Relaxed structures from a DFT study of the etch step *OH + *OH → *O + H2O(g) (H2O forming from OH and a neighbouring OH; once the site has reacted with 2 HCl) on bare amorphous HfO2

They can include metastable forms and reference structures, such as a clean host or a free molecule. Learned potentials proposed many of the starting structures, and made any amorphous part.

A slab (ClH7Hf28O59), relaxed in r2SCAN+rVV10 with the first 49 atoms held:
95
Lattice="11.0452 0 0 -0.3012 10.8186 0 0 0 25" pbc="T T F"
H 3.936 6.808 6
O 4.147 7.473 6.655
H 0.503 1.544 7.021
H 2.618 3.776 7.005
O 1.034 0.885 7.479
O 1.971 3.436 7.627
H 6.892 8.544 7.691
O 1.544 9.102 7.87
O 9.528 8.735 8.066
Hf 3.057 7.979 8.209
H 4.377 10.627 8.22
O 2.018 6.307 8.3
O 4.565 9.685 8.312
O 6.901 8.257 8.61
Hf -0.088 9.996 8.559
O 10.165 4.413 8.75
Hf 2.333 1.742 8.914
O 4.261 1.958 8.916
Hf 1.026 4.792 8.981
H 6.879 6.044 8.958
O 9.872 0.572 9.287
O 6.962 5.309 9.578
O 7.571 2.533 9.751
Hf 8.725 8.243 9.782
O 1.72 0.124 9.932
Hf 5.617 9.168 10.042
O 1.548 3.061 10.13
Hf 8.717 4.309 10.109
O 3.958 7.954 10.117
Hf 5.618 2.347 10.356
O 9.403 6.454 10.389
O 10.53 9.066 10.431
O 5.564 0.263 10.567
Hf 8.797 1.012 10.78
O 7.66 9.826 10.836
O 0.983 5.385 10.872
O 5.046 4.194 10.951
O 6.887 7.56 10.973
O 9.74 2.813 11.216
Hf 6.206 5.764 11.69
O 1.466 8.172 11.661
Hf 0.733 10.249 11.7
Hf -0.152 6.857 11.828
Hf 0.517 3.438 11.92
O 7.726 4.499 11.956
O 4.279 2.079 12.061
O 6.846 1.814 12.203
Hf 3.387 7.977 12.179
O 5.192 9.052 12.168
O 9.946 0.178 12.287
O 4.161 6.138 12.326
O 0.99 1.488 12.373
O 2.828 10.197 12.513
Hf 5.133 0.301 12.624
O 10.327 5.07 12.628
Hf 7.349 8.722 12.745
Hf 4 3.966 12.752
O 9.395 8.08 12.814
O 2.022 4.115 13.143
O 6.74 6.891 13.418
Hf 7.446 3.103 13.638
O 5.766 4.415 13.631
O 6.671 10.451 13.569
O 0.466 9.891 13.759
Hf 10.743 1.031 14.024
O 0.465 6.883 14.002
O -0.07 3.127 14.175
O 3.001 8.14 14.279
O 8.756 1.661 14.405
O 4.489 0.275 14.503
O 3.796 2.857 14.534
Hf 10.383 5.159 14.616
O 8.394 4.704 14.688
Hf 10.142 8.553 14.73
Hf 2.357 10.185 14.814
O 7.924 8.664 14.907
Hf 1.923 3.265 15.005
O 1.531 1.251 15.092
O 6.315 2.478 15.211
O 3.452 5.235 15.193
Hf 7.533 6.488 15.202
Hf 7.628 10.793 15.27
Hf 2.152 6.701 15.441
O 9.656 10.438 15.436
O 9.531 6.787 15.663
Hf 5.093 4.114 15.764
O 0.95 4.928 15.82
O 0.935 8.635 15.959
Hf 4.886 1.038 16.331
O 6.244 5.668 16.346
O 3.059 10.617 16.623
O 6.615 0.12 16.687
H 0.993 8.812 16.907
O 4.434 2.839 17.107
Cl 2.792 7.078 17.699

A slab (ClH7Hf28O59), relaxed in r2SCAN+rVV10 with the first 49 atoms held:
95
Lattice="11.0452 0 0 -0.3012 10.8186 0 0 0 25" pbc="T T F"
H 3.936 6.808 6
O 4.147 7.473 6.655
H 0.503 1.544 7.021
H 2.618 3.776 7.005
O 1.034 0.885 7.479
O 1.971 3.436 7.627
H 6.892 8.544 7.691
O 1.544 9.102 7.87
O 9.528 8.735 8.066
Hf 3.057 7.979 8.209
H 4.377 10.627 8.22
O 2.018 6.307 8.3
O 4.565 9.685 8.312
O 6.901 8.257 8.61
Hf -0.088 9.996 8.559
O 10.165 4.413 8.75
Hf 2.333 1.742 8.914
O 4.261 1.958 8.916
Hf 1.026 4.792 8.981
H 6.879 6.044 8.958
O 9.872 0.572 9.287
O 6.962 5.309 9.578
O 7.571 2.533 9.751
Hf 8.725 8.243 9.782
O 1.72 0.124 9.932
Hf 5.617 9.168 10.042
O 1.548 3.061 10.13
Hf 8.717 4.309 10.109
O 3.958 7.954 10.117
Hf 5.618 2.347 10.356
O 9.403 6.454 10.389
O 10.53 9.066 10.431
O 5.564 0.263 10.567
Hf 8.797 1.012 10.78
O 7.66 9.826 10.836
O 0.983 5.385 10.872
O 5.046 4.194 10.951
O 6.887 7.56 10.973
O 9.74 2.813 11.216
Hf 6.206 5.764 11.69
O 1.466 8.172 11.661
Hf 0.733 10.249 11.7
Hf -0.152 6.857 11.828
Hf 0.517 3.438 11.92
O 7.726 4.499 11.956
O 4.279 2.079 12.061
O 6.846 1.814 12.203
Hf 3.387 7.977 12.179
O 5.192 9.052 12.168
O 4.124 6.123 12.227
O 0.822 1.397 12.309
O 9.757 0.122 12.387
O 2.826 10.182 12.542
Hf 5.114 0.29 12.641
O 10.337 5.023 12.607
Hf 3.978 4.074 12.664
Hf 7.397 8.745 12.742
O 9.425 8.029 12.858
O 2.119 3.526 13.094
O 6.738 6.907 13.393
O 5.701 4.444 13.63
O 6.613 10.416 13.622
Hf 7.358 3.09 13.693
O 0.466 9.858 13.745
O 0.53 6.76 13.9
Hf 10.674 1.001 14.027
O 10.912 3.089 14.223
O 3.133 8.084 14.251
O 4.384 0.479 14.506
O 8.645 1.646 14.505
O 3.364 4.879 14.622
Hf 10.37 5.101 14.595
O 8.367 4.687 14.66
Hf 10.293 8.52 14.803
O 7.941 8.63 14.926
Hf 2.334 10.167 14.857
O 1.514 1.174 15.019
Hf 1.901 3.227 15.077
O 6.043 2.634 15.197
Hf 7.579 6.525 15.156
Hf 7.633 10.712 15.3
Hf 2.126 6.755 15.38
O 9.689 10.397 15.457
O 9.584 6.736 15.636
Hf 4.958 4.346 15.808
O 0.977 4.915 15.795
O 1.069 8.402 15.878
O 3.527 2.778 16.115
O 6.216 5.816 16.286
Hf 4.828 1.112 16.382
O 6.576 0.169 16.628
O 3.122 10.566 16.644
O 3.486 6.097 16.792
H 3.864 6.569 17.539
Cl 5.507 3.096 18.078

A slab (ClH7Hf28O59), relaxed in r2SCAN+rVV10 with the first 49 atoms held:
95
Lattice="11.0452 0 0 -0.3012 10.8186 0 0 0 25" pbc="T T F"
H 3.936 6.808 6
O 4.147 7.473 6.655
H 0.503 1.544 7.021
H 2.618 3.776 7.005
O 1.034 0.885 7.479
O 1.971 3.436 7.627
H 6.892 8.544 7.691
O 1.544 9.102 7.87
O 9.528 8.735 8.066
Hf 3.057 7.979 8.209
H 4.377 10.627 8.22
O 2.018 6.307 8.3
O 4.565 9.685 8.312
O 6.901 8.257 8.61
Hf -0.088 9.996 8.559
O 10.165 4.413 8.75
Hf 2.333 1.742 8.914
O 4.261 1.958 8.916
Hf 1.026 4.792 8.981
H 6.879 6.044 8.958
O 9.872 0.572 9.287
O 6.962 5.309 9.578
O 7.571 2.533 9.751
Hf 8.725 8.243 9.782
O 1.72 0.124 9.932
Hf 5.617 9.168 10.042
O 1.548 3.061 10.13
Hf 8.717 4.309 10.109
O 3.958 7.954 10.117
Hf 5.618 2.347 10.356
O 9.403 6.454 10.389
O 10.53 9.066 10.431
O 5.564 0.263 10.567
Hf 8.797 1.012 10.78
O 7.66 9.826 10.836
O 0.983 5.385 10.872
O 5.046 4.194 10.951
O 6.887 7.56 10.973
O 9.74 2.813 11.216
Hf 6.206 5.764 11.69
O 1.466 8.172 11.661
Hf 0.733 10.249 11.7
Hf -0.152 6.857 11.828
Hf 0.517 3.438 11.92
O 7.726 4.499 11.956
O 4.279 2.079 12.061
O 6.846 1.814 12.203
Hf 3.387 7.977 12.179
O 5.192 9.052 12.168
O 9.918 0.153 12.294
O 4.129 6.112 12.347
O 0.954 1.482 12.355
O 2.832 10.204 12.493
Hf 5.121 0.271 12.614
O 10.306 5.04 12.591
Hf 7.389 8.718 12.742
Hf 3.958 3.939 12.76
O 9.414 8.064 12.851
O 2.012 4.1 13.199
O 6.757 6.897 13.413
O 6.663 10.424 13.587
Hf 7.417 3.093 13.669
O 5.711 4.455 13.682
O 0.478 9.875 13.744
O 0.509 6.845 13.872
Hf 10.718 1.009 14.003
O 10.938 3.093 14.241
O 3.08 8.177 14.233
O 8.717 1.634 14.403
O 4.452 0.369 14.48
Hf 10.378 5.117 14.564
O 8.386 4.696 14.671
O 3.739 3.041 14.762
Hf 10.277 8.564 14.795
O 7.952 8.659 14.939
Hf 2.349 10.176 14.877
O 1.527 1.161 15.013
O 6.279 2.542 15.242
Hf 1.815 3.169 15.208
Hf 7.62 6.543 15.181
Hf 2.018 6.826 15.292
Hf 7.651 10.746 15.27
O 9.689 10.436 15.44
O 9.609 6.764 15.618
O 0.967 5.042 15.718
O 3.583 5.604 15.681
Hf 5.116 4.358 15.772
O 1.048 8.487 15.912
Hf 4.942 1.11 16.273
O 6.373 5.768 16.398
O 6.588 0.116 16.641
O 3.142 10.69 16.637
O 4.803 2.973 17.347
Cl 1.813 2.866 17.636
H 3.974 3.08 17.851

A slab (Cl2H8Hf28O59), relaxed in r2SCAN+rVV10 with the first 49 atoms held:
97
Lattice="11.0452 0 0 -0.3012 10.8186 0 0 0 25" pbc="T T F"
H 3.936 6.808 6
O 4.147 7.473 6.655
H 0.503 1.544 7.021
H 2.618 3.776 7.005
O 1.034 0.885 7.479
O 1.971 3.436 7.627
H 6.892 8.544 7.691
O 1.544 9.102 7.87
O 9.528 8.735 8.066
Hf 3.057 7.979 8.209
H 4.377 10.627 8.22
O 2.018 6.307 8.3
O 4.565 9.685 8.312
O 6.901 8.257 8.61
Hf -0.088 9.996 8.559
O 10.165 4.413 8.75
Hf 2.333 1.742 8.914
O 4.261 1.958 8.916
Hf 1.026 4.792 8.981
H 6.879 6.044 8.958
O 9.872 0.572 9.287
O 6.962 5.309 9.578
O 7.571 2.533 9.751
Hf 8.725 8.243 9.782
O 1.72 0.124 9.932
Hf 5.617 9.168 10.042
O 1.548 3.061 10.13
Hf 8.717 4.309 10.109
O 3.958 7.954 10.117
Hf 5.618 2.347 10.356
O 9.403 6.454 10.389
O 10.53 9.066 10.431
O 5.564 0.263 10.567
Hf 8.797 1.012 10.78
O 7.66 9.826 10.836
O 0.983 5.385 10.872
O 5.046 4.194 10.951
O 6.887 7.56 10.973
O 9.74 2.813 11.216
Hf 6.206 5.764 11.69
O 1.466 8.172 11.661
Hf 0.733 10.249 11.7
Hf -0.152 6.857 11.828
Hf 0.517 3.438 11.92
O 7.726 4.499 11.956
O 4.279 2.079 12.061
O 6.846 1.814 12.203
Hf 3.387 7.977 12.179
O 5.192 9.052 12.168
O 9.965 0.14 12.238
O 0.969 1.488 12.346
O 4.167 6.105 12.369
O 2.842 10.176 12.507
Hf 5.155 0.268 12.636
O 10.301 5.035 12.592
Hf 3.978 3.921 12.774
Hf 7.371 8.741 12.781
O 9.4 8.06 12.854
O 2.039 4.074 13.205
O 6.762 6.884 13.422
Hf 7.503 3.144 13.575
O 6.65 10.441 13.636
O 5.732 4.368 13.736
O 0.476 9.852 13.721
O 0.51 6.824 13.867
Hf 10.699 1.007 13.975
O 8.7 1.626 14.225
O 10.939 3.093 14.22
O 3.067 8.147 14.225
O 4.378 0.437 14.467
Hf 10.387 5.11 14.573
O 8.393 4.713 14.661
O 3.78 3.039 14.822
Hf 10.25 8.557 14.781
Hf 2.307 10.136 14.811
O 1.518 1.148 14.985
O 7.941 8.667 14.972
Hf 1.815 3.135 15.2
Hf 7.628 6.567 15.201
Hf 1.996 6.828 15.311
Hf 7.961 0.012 15.391
O 6.47 2.601 15.404
O 9.692 10.422 15.357
O 9.62 6.757 15.626
O 0.986 5.015 15.719
Hf 5.085 4.41 15.833
O 3.594 5.659 15.753
O 1.026 8.482 15.893
H 7.162 2.483 16.118
Hf 4.755 1.033 16.318
O 6.389 5.776 16.42
O 6.023 10.769 16.498
O 3.035 10.579 16.623
Cl 8.681 1.675 17.207
O 4.885 2.973 17.369
Cl 1.926 2.787 17.606
H 4.141 3.116 17.976

A slab (Cl2H6Hf28O58), relaxed in r2SCAN+rVV10 with the first 49 atoms held:
94
Lattice="11.0452 0 0 -0.3012 10.8186 0 0 0 25" pbc="T T F"
H 3.936 6.808 6
O 4.147 7.473 6.655
H 0.503 1.544 7.021
H 2.618 3.776 7.005
O 1.034 0.885 7.479
O 1.971 3.436 7.627
H 6.892 8.544 7.691
O 1.544 9.102 7.87
O 9.528 8.735 8.066
Hf 3.057 7.979 8.209
H 4.377 10.627 8.22
O 2.018 6.307 8.3
O 4.565 9.685 8.312
O 6.901 8.257 8.61
Hf -0.088 9.996 8.559
O 10.165 4.413 8.75
Hf 2.333 1.742 8.914
O 4.261 1.958 8.916
Hf 1.026 4.792 8.981
H 6.879 6.044 8.958
O 9.872 0.572 9.287
O 6.962 5.309 9.578
O 7.571 2.533 9.751
Hf 8.725 8.243 9.782
O 1.72 0.124 9.932
Hf 5.617 9.168 10.042
O 1.548 3.061 10.13
Hf 8.717 4.309 10.109
O 3.958 7.954 10.117
Hf 5.618 2.347 10.356
O 9.403 6.454 10.389
O 10.53 9.066 10.431
O 5.564 0.263 10.567
Hf 8.797 1.012 10.78
O 7.66 9.826 10.836
O 0.983 5.385 10.872
O 5.046 4.194 10.951
O 6.887 7.56 10.973
O 9.74 2.813 11.216
Hf 6.206 5.764 11.69
O 1.466 8.172 11.661
Hf 0.733 10.249 11.7
Hf -0.152 6.857 11.828
Hf 0.517 3.438 11.92
O 7.726 4.499 11.956
O 4.279 2.079 12.061
O 6.846 1.814 12.203
Hf 3.387 7.977 12.179
O 5.192 9.052 12.168
O 9.988 0.157 12.24
O 4.141 6.11 12.342
O 1.009 1.5 12.38
O 2.833 10.168 12.492
Hf 5.184 0.274 12.632
O 10.3 5.048 12.603
Hf 3.979 3.941 12.73
Hf 7.375 8.757 12.79
O 9.424 8.07 12.858
O 2.022 4.124 13.188
O 6.76 6.906 13.427
O 6.672 10.451 13.646
Hf 7.417 3.071 13.686
O 5.711 4.45 13.68
O 0.487 9.879 13.744
O 0.519 6.786 13.89
Hf 10.714 1.009 13.991
O 10.945 3.104 14.154
O 3.059 8.142 14.248
O 8.734 1.637 14.268
O 4.374 0.352 14.451
Hf 10.34 5.088 14.583
O 3.756 3.022 14.687
O 8.357 4.699 14.673
Hf 10.242 8.55 14.785
Hf 2.303 10.133 14.838
Hf 1.833 3.214 15.035
O 7.967 8.661 14.976
O 1.5 1.227 15.1
Hf 7.602 6.575 15.203
O 6.249 2.489 15.288
Hf 1.986 6.813 15.294
Hf 8.001 0.045 15.446
O 9.711 10.412 15.355
O 3.531 5.527 15.589
O 9.606 6.741 15.625
Hf 5.109 4.346 15.713
O 0.944 4.92 15.793
O 1.022 8.463 15.905
Hf 4.892 0.939 16.255
O 6.312 5.763 16.37
O 6.052 10.58 16.509
O 3.049 10.604 16.619
Cl 8.731 1.479 17.331
Cl 4.27 2.997 17.731

A slab (Cl2H6Hf28O58), relaxed in r2SCAN+rVV10 with the first 49 atoms held:
94
Lattice="11.0452 0 0 -0.3012 10.8186 0 0 0 25" pbc="T T F"
H 3.936 6.808 6
O 4.146 7.474 6.655
H 0.503 1.544 7.021
H 2.618 3.776 7.006
O 1.034 0.885 7.479
O 1.971 3.436 7.627
H 6.892 8.544 7.691
O 1.544 9.102 7.87
O 9.528 8.735 8.066
Hf 3.057 7.979 8.209
H 4.377 10.627 8.22
O 2.018 6.307 8.3
O 4.565 9.685 8.312
O 6.901 8.256 8.61
Hf -0.088 9.996 8.558
O 10.165 4.413 8.75
Hf 2.333 1.742 8.914
O 4.261 1.958 8.916
Hf 1.026 4.792 8.981
H 6.879 6.044 8.958
O 9.872 0.572 9.287
O 6.962 5.309 9.578
O 7.57 2.533 9.751
Hf 8.725 8.243 9.782
O 1.72 0.124 9.932
Hf 5.617 9.168 10.042
O 1.548 3.061 10.13
Hf 8.717 4.309 10.109
O 3.958 7.954 10.117
Hf 5.618 2.347 10.356
O 9.403 6.454 10.39
O 10.53 9.066 10.431
O 5.564 0.263 10.567
Hf 8.797 1.012 10.78
O 7.66 9.826 10.836
O 0.983 5.385 10.872
O 5.046 4.194 10.951
O 6.887 7.56 10.973
O 9.74 2.813 11.216
Hf 6.206 5.764 11.69
O 1.466 8.172 11.661
Hf 0.732 10.249 11.7
Hf -0.152 6.857 11.828
Hf 0.517 3.438 11.92
O 7.726 4.499 11.956
O 4.279 2.08 12.061
O 6.846 1.814 12.203
Hf 3.387 7.977 12.179
O 5.192 9.052 12.168
O 9.987 0.157 12.24
O 4.14 6.11 12.342
O 1.008 1.5 12.38
O 2.832 10.168 12.492
Hf 5.185 0.275 12.632
O 10.3 5.047 12.602
Hf 3.979 3.941 12.73
Hf 7.376 8.758 12.79
O 9.424 8.07 12.858
O 2.022 4.124 13.188
O 6.761 6.907 13.427
O 6.672 10.451 13.646
Hf 7.417 3.071 13.686
O 5.711 4.451 13.68
O 0.486 9.88 13.744
O 0.519 6.786 13.889
Hf 10.714 1.009 13.991
O 10.944 3.104 14.155
O 3.058 8.141 14.247
O 8.734 1.637 14.268
O 4.373 0.353 14.45
Hf 10.341 5.089 14.582
O 3.756 3.022 14.688
O 8.357 4.699 14.673
Hf 10.242 8.551 14.786
Hf 2.303 10.133 14.837
Hf 1.833 3.215 15.035
O 7.967 8.662 14.975
O 1.5 1.228 15.1
Hf 7.602 6.575 15.203
O 6.249 2.49 15.287
Hf 1.985 6.813 15.295
Hf 8.001 0.045 15.446
O 9.711 10.413 15.356
O 3.531 5.527 15.591
O 9.605 6.741 15.625
Hf 5.109 4.346 15.713
O 0.944 4.921 15.793
O 1.021 8.462 15.905
Hf 4.892 0.94 16.254
O 6.312 5.763 16.37
O 6.051 10.579 16.507
O 3.049 10.604 16.618
Cl 8.729 1.479 17.331
Cl 4.271 2.997 17.732

A slab (Cl2H6Hf28O58), relaxed in r2SCAN+rVV10 with the first 49 atoms held:
94
Lattice="11.0452 0 0 -0.3012 10.8186 0 0 0 25" pbc="T T F"
H 3.94 6.81 6
O 4.15 7.47 6.65
H 0.5 1.54 7.02
H 2.62 3.78 7.01
O 1.03 0.89 7.48
O 1.97 3.44 7.63
H 6.89 8.54 7.69
O 1.54 9.1 7.87
O 9.53 8.74 8.07
Hf 3.06 7.98 8.21
H 4.38 10.63 8.22
O 2.02 6.31 8.3
O 4.56 9.68 8.31
O 6.9 8.26 8.61
Hf -0.09 10 8.56
O 10.17 4.41 8.75
Hf 2.33 1.74 8.91
O 4.26 1.96 8.92
Hf 1.03 4.79 8.98
H 6.88 6.04 8.96
O 9.87 0.57 9.29
O 6.96 5.31 9.58
O 7.57 2.53 9.75
Hf 8.72 8.24 9.78
O 1.72 0.12 9.93
Hf 5.62 9.17 10.04
O 1.55 3.06 10.13
Hf 8.72 4.31 10.11
O 3.96 7.95 10.12
Hf 5.62 2.35 10.36
O 9.4 6.45 10.39
O 10.53 9.07 10.43
O 5.56 0.26 10.57
Hf 8.8 1.01 10.78
O 7.66 9.83 10.84
O 0.98 5.39 10.87
O 5.05 4.19 10.95
O 6.89 7.56 10.97
O 9.74 2.81 11.22
Hf 6.21 5.76 11.69
O 1.47 8.17 11.66
Hf 0.73 10.25 11.7
Hf -0.15 6.86 11.83
Hf 0.52 3.44 11.92
O 7.73 4.5 11.96
O 4.28 2.08 12.06
O 6.85 1.81 12.2
Hf 3.39 7.98 12.18
O 5.19 9.05 12.17
O 9.899 0.145 12.301
O 0.933 1.475 12.338
O 4.126 6.103 12.339
O 2.829 10.205 12.49
Hf 5.133 0.268 12.61
O 10.317 5.038 12.598
Hf 7.395 8.72 12.738
Hf 3.968 3.938 12.76
O 9.411 8.056 12.852
O 2.039 4.041 13.212
O 6.759 6.899 13.408
O 6.664 10.422 13.586
Hf 7.422 3.091 13.681
O 5.703 4.463 13.687
O 0.468 9.863 13.731
O 0.517 6.844 13.867
Hf 10.708 1.008 13.998
O 10.932 3.089 14.249
O 3.079 8.182 14.224
O 8.707 1.633 14.409
O 4.452 0.368 14.467
Hf 10.392 5.112 14.571
O 8.391 4.702 14.667
Hf 10.281 8.572 14.799
O 3.751 3.007 14.941
O 7.957 8.664 14.937
Hf 2.343 10.167 14.854
O 1.528 1.137 14.969
Hf 7.644 6.561 15.171
O 6.28 2.579 15.254
Hf 1.795 3.13 15.27
Hf 2.018 6.834 15.289
Hf 7.641 10.746 15.273
O 9.686 10.44 15.44
O 3.623 5.659 15.618
O 9.629 6.766 15.62
O 0.997 5.047 15.709
Hf 5.139 4.426 15.761
O 1.05 8.501 15.902
Hf 4.896 1.127 16.25
O 6.387 5.827 16.395
O 6.539 0.124 16.6
O 3.125 10.693 16.616
Cl 1.572 2.755 17.613
Cl 4.938 3.11 17.914

A slab (Cl2H6Hf28O58), relaxed in r2SCAN+rVV10 with the first 49 atoms held:
94
Lattice="11.0452 0 0 -0.3012 10.8186 0 0 0 25" pbc="T T F"
H 3.936 6.808 6
O 4.147 7.473 6.655
H 0.503 1.544 7.021
H 2.618 3.776 7.005
O 1.034 0.885 7.479
O 1.971 3.436 7.627
H 6.892 8.544 7.691
O 1.544 9.102 7.87
O 9.528 8.735 8.066
Hf 3.057 7.979 8.209
H 4.377 10.627 8.22
O 2.018 6.307 8.3
O 4.565 9.685 8.312
O 6.901 8.257 8.61
Hf -0.088 9.996 8.559
O 10.165 4.413 8.75
Hf 2.333 1.742 8.914
O 4.261 1.958 8.916
Hf 1.026 4.792 8.981
H 6.879 6.044 8.958
O 9.872 0.572 9.287
O 6.962 5.309 9.578
O 7.571 2.533 9.751
Hf 8.725 8.243 9.782
O 1.72 0.124 9.932
Hf 5.617 9.168 10.042
O 1.548 3.061 10.13
Hf 8.717 4.309 10.109
O 3.958 7.954 10.117
Hf 5.618 2.347 10.356
O 9.403 6.454 10.389
O 10.53 9.066 10.431
O 5.564 0.263 10.567
Hf 8.797 1.012 10.78
O 7.66 9.826 10.836
O 0.983 5.385 10.872
O 5.046 4.194 10.951
O 6.887 7.56 10.973
O 9.74 2.813 11.216
Hf 6.206 5.764 11.69
O 1.466 8.172 11.661
Hf 0.733 10.249 11.7
Hf -0.152 6.857 11.828
Hf 0.517 3.438 11.92
O 7.726 4.499 11.956
O 4.279 2.079 12.061
O 6.846 1.814 12.203
Hf 3.387 7.977 12.179
O 5.192 9.052 12.168
O 10.015 0.156 12.205
O 1.03 1.503 12.379
O 4.159 6.094 12.37
O 2.821 10.148 12.493
Hf 5.217 0.28 12.648
O 10.3 5.045 12.604
Hf 4.015 3.925 12.754
O 9.421 8.077 12.84
Hf 7.366 8.741 12.82
O 2.07 4.085 13.193
O 6.747 6.865 13.42
Hf 7.434 3.088 13.644
O 6.689 10.462 13.647
O 5.702 4.406 13.797
O 0.449 9.879 13.756
O 0.508 6.783 13.89
Hf 10.713 1.004 13.964
O 8.813 1.741 14.129
O -0.071 3.112 14.128
O 3.025 8.131 14.253
O 4.347 0.319 14.442
Hf 10.346 5.085 14.585
O 8.37 4.686 14.682
O 3.777 3.037 14.837
Hf 10.152 8.586 14.778
Hf 2.279 10.125 14.835
O 7.949 8.582 14.926
Hf 1.811 3.182 15.029
O 1.479 1.207 15.115
O 6.405 2.12 15.148
Hf 7.612 6.559 15.203
Hf 1.924 6.863 15.326
O 9.558 10.462 15.293
Hf 7.894 0.353 15.438
O 9.619 6.738 15.625
O 3.544 5.665 15.741
Hf 5.029 4.477 15.799
O 0.972 4.904 15.784
O 0.968 8.494 15.915
Hf 4.88 0.93 16.248
O 6.336 5.791 16.424
O 3.036 10.59 16.615
O 6.07 10.616 16.58
Cl 8.83 1.793 17.222
Cl 4.599 2.999 17.81
